Relaxed structures: P63mc GaN(10-10) on R-3c AlF3(01-12)

3 cells of GaN(10-10) on 2 of AlF3(01-12), with [0001] along [01-1-1]; the film is strained by +0.4% and −3.6% in the plane and +1.0% along its normal. The learned potential PET-MAD placed the film on the substrate, for up to three pairs of terminations. DFT then relaxed up to 6 Å on each side of the interface, with the rest of the substrate held and the rest of the film rigid, and the same atoms of each slab alone.

The interface (24 Al, 72 F, 42 Ga and 42 N atoms), relaxed in r2SCAN+rVV10:
180
Lattice="0 4.9969 0 -9.5902 0 0 0 0 53.76" pbc="T T F"
F -5.279 1.122 7.05
F -0.484 1.122 7.05
F -8.072 2.048 8.431
F -3.277 2.048 8.431
F -8.485 4.502 8.376
F -3.69 4.502 8.376
Al -9.556 0.986 8.632
Al -4.761 0.986 8.632
Al -7.197 3.463 8.98
Al -2.402 3.463 8.98
F -5.74 2.482 9.142
F -0.945 2.482 9.142
F -6.164 4.879 9.093
F -1.369 4.879 9.093
F -9.123 0.884 10.485
F -4.327 0.884 10.485
F -7.738 3.39 10.624
F -2.943 3.39 10.624
F -6.238 1.811 11.926
F -1.443 1.811 11.926
F -5.755 4.304 11.923
F -0.96 4.304 11.923
Al -9.583 0.793 12.245
Al -4.788 0.793 12.245
Al -7.188 3.288 12.324
Al -2.393 3.288 12.324
F -8.634 2.273 12.642
F -3.839 2.273 12.642
F -8.149 4.771 12.642
F -3.354 4.771 12.642
F -5.28 0.692 14.021
F -0.484 0.692 14.021
F -6.708 3.191 14.021
F -1.913 3.191 14.021
F -8.149 1.61 15.401
F -3.354 1.61 15.401
F -8.634 4.108 15.401
F -3.839 4.108 15.401
Al -4.795 0.593 15.75
Al 0 0.593 15.75
Al -7.193 3.092 15.75
Al -2.398 3.092 15.75
F -5.752 2.075 16.099
F -0.957 2.075 16.099
F -6.236 4.573 16.099
F -1.441 4.573 16.099
F -9.106 0.494 17.478
F -4.311 0.494 17.478
F -7.677 2.993 17.478
F -2.882 2.993 17.478
F -6.236 1.412 18.858
F -1.441 1.412 18.858
F -5.752 3.911 18.858
F -0.957 3.911 18.858
Al -4.795 0.395 19.207
Al 0 0.395 19.207
Al -7.193 2.894 19.207
Al -2.398 2.894 19.207
F -8.634 1.877 19.556
F -3.839 1.877 19.556
F -8.149 4.376 19.556
F -3.354 4.376 19.556
F -5.28 0.297 20.936
F -0.484 0.297 20.936
F -6.708 2.795 20.936
F -1.913 2.795 20.936
F -8.144 1.195 22.339
F -3.348 1.218 22.279
F -8.644 3.71 22.345
F -3.841 3.691 22.324
Al -4.793 0.197 22.614
Al -7.209 2.69 22.661
Al -2.379 2.689 22.651
Al -9.586 0.19 22.768
F -5.755 1.674 23.02
F -0.946 1.692 23.016
F -6.231 4.174 23.014
F -1.47 4.181 23.037
F -4.221 0.139 24.297
F -2.796 2.547 24.432
F -7.735 2.572 24.393
F -9.21 0.106 24.517
F -5.796 3.571 25.556
F -6.277 0.963 25.698
Al -4.823 4.996 25.92
F -1.39 1.021 26.138
Al -7.177 2.506 26.068
F -0.989 3.577 26.096
Al -2.449 2.499 26.163
F -3.942 1.43 26.445
F -3.52 3.952 26.403
F -8.125 3.951 26.545
F -8.557 1.492 26.668
Al -9.578 4.976 26.663
F -6.354 2.512 27.608
F -2.258 2.52 27.867
N -9.557 4.928 28.733
N -6.261 4.916 29.055
N -3.111 4.933 29.18
Ga -6.268 1.732 29.327
Ga -9.52 1.7 29.374
Ga -3.07 1.738 29.427
Ga -7.878 4.349 29.822
Ga -1.52 4.337 29.929
N -7.923 2.435 30.02
Ga -4.702 4.362 29.991
N -4.691 2.45 30.097
N -1.435 2.439 30.189
N -7.917 4.918 31.78
Ga -7.894 1.843 31.913
Ga -4.694 1.842 31.948
N -4.702 4.926 31.908
N -1.463 4.921 31.859
Ga -1.472 1.835 32.004
N -6.308 2.434 32.818
N -3.09 2.436 32.838
Ga -9.473 4.355 32.8
Ga -6.312 4.363 32.788
Ga -3.086 4.362 32.797
N -9.458 2.434 32.851
Ga -9.483 1.85 34.669
Ga -6.287 1.85 34.669
Ga -3.09 1.85 34.669
N -9.483 4.923 34.668
N -6.287 4.923 34.668
N -3.09 4.923 34.668
N -7.885 2.425 35.6
N -4.688 2.425 35.6
N -1.492 2.425 35.6
Ga -7.885 4.348 35.599
Ga -4.689 4.348 35.599
Ga -1.492 4.348 35.599
Ga -7.885 1.85 37.452
Ga -4.688 1.85 37.452
Ga -1.492 1.85 37.452
N -7.885 4.923 37.451
N -4.688 4.923 37.451
N -1.492 4.923 37.451
N -9.483 2.425 38.383
N -6.287 2.425 38.383
N -3.09 2.425 38.383
Ga -9.484 4.348 38.382
Ga -6.287 4.348 38.382
Ga -3.09 4.348 38.382
Ga -9.483 1.85 40.234
Ga -6.287 1.85 40.234
Ga -3.09 1.85 40.234
N -9.483 4.923 40.233
N -6.287 4.923 40.233
N -3.09 4.923 40.233
N -7.885 2.425 41.166
N -4.688 2.425 41.166
N -1.492 2.425 41.166
Ga -7.885 4.348 41.165
Ga -4.689 4.348 41.165
Ga -1.492 4.348 41.165
Ga -7.885 1.861 43.026
Ga -4.688 1.861 43.026
Ga -1.491 1.861 43.026
N -7.887 4.93 43.013
N -4.69 4.93 43.013
N -1.493 4.93 43.013
Ga -9.485 4.33 43.893
Ga -6.288 4.33 43.893
Ga -3.091 4.33 43.893
N -9.483 2.415 43.951
N -6.287 2.415 43.951
N -3.09 2.415 43.951
N -9.484 4.939 45.789
N -6.288 4.939 45.789
N -3.091 4.939 45.789
Ga -9.482 1.858 45.877
Ga -6.285 1.858 45.877
Ga -3.088 1.858 45.877
Ga -7.886 4.186 46.448
Ga -4.69 4.186 46.448
Ga -1.493 4.186 46.448
N -7.884 2.399 46.727
N -4.687 2.399 46.727
N -1.49 2.399 46.727

The strained slab of P63mc GaN(10-10) alone (42 Ga and 42 N atoms), relaxed in r2SCAN+rVV10:
84
Lattice="0 4.9969 0 -9.5902 0 0 0 0 30.72" pbc="T T F"
N -9.469 4.9 6.558
N -6.272 4.9 6.558
N -3.075 4.9 6.558
Ga -9.469 1.692 6.812
Ga -6.272 1.692 6.813
Ga -3.075 1.692 6.813
Ga -7.87 4.356 7.395
Ga -4.674 4.356 7.395
Ga -1.477 4.356 7.395
N -7.871 2.44 7.487
N -4.674 2.44 7.487
N -1.477 2.44 7.487
N -7.87 4.911 9.33
N -4.674 4.911 9.33
N -1.477 4.911 9.33
Ga -7.87 1.826 9.379
Ga -4.674 1.826 9.379
Ga -1.477 1.826 9.379
Ga -9.469 4.353 10.248
Ga -6.272 4.353 10.248
Ga -3.075 4.353 10.248
N -9.469 2.425 10.265
N -6.272 2.425 10.265
N -3.075 2.425 10.265
Ga -9.469 1.843 12.113
Ga -6.272 1.843 12.113
Ga -3.075 1.843 12.113
N -9.469 4.916 12.112
N -6.272 4.916 12.112
N -3.075 4.916 12.112
N -7.87 2.417 13.044
N -4.673 2.417 13.044
N -1.477 2.417 13.044
Ga -7.87 4.341 13.043
Ga -4.674 4.341 13.043
Ga -1.477 4.341 13.043
Ga -7.87 1.843 14.895
Ga -4.673 1.843 14.895
Ga -1.477 1.843 14.895
N -7.87 4.916 14.894
N -4.673 4.916 14.894
N -1.477 4.916 14.894
N -9.469 2.417 15.827
N -6.272 2.417 15.827
N -3.075 2.417 15.827
Ga -9.469 4.341 15.825
Ga -6.272 4.341 15.825
Ga -3.075 4.341 15.825
Ga -9.469 1.843 17.678
Ga -6.272 1.843 17.678
Ga -3.075 1.843 17.678
N -9.469 4.916 17.677
N -6.272 4.916 17.677
N -3.075 4.916 17.677
N -7.87 2.417 18.609
N -4.673 2.417 18.609
N -1.477 2.417 18.609
Ga -7.87 4.341 18.608
Ga -4.674 4.341 18.608
Ga -1.477 4.341 18.608
Ga -7.87 1.854 20.47
Ga -4.673 1.854 20.47
Ga -1.476 1.854 20.47
N -7.872 4.922 20.456
N -4.675 4.922 20.456
N -1.478 4.922 20.456
Ga -9.47 4.323 21.337
Ga -6.273 4.323 21.337
Ga -3.076 4.323 21.337
N -9.468 2.408 21.394
N -6.272 2.408 21.394
N -3.075 2.408 21.394
N -9.469 4.932 23.233
N -6.273 4.932 23.233
N -3.076 4.932 23.233
Ga -9.467 1.851 23.32
Ga -6.27 1.851 23.32
Ga -3.073 1.851 23.32
Ga -7.871 4.179 23.891
Ga -4.675 4.179 23.891
Ga -1.478 4.179 23.891
N -7.869 2.392 24.17
N -4.672 2.392 24.17
N -1.475 2.392 24.17
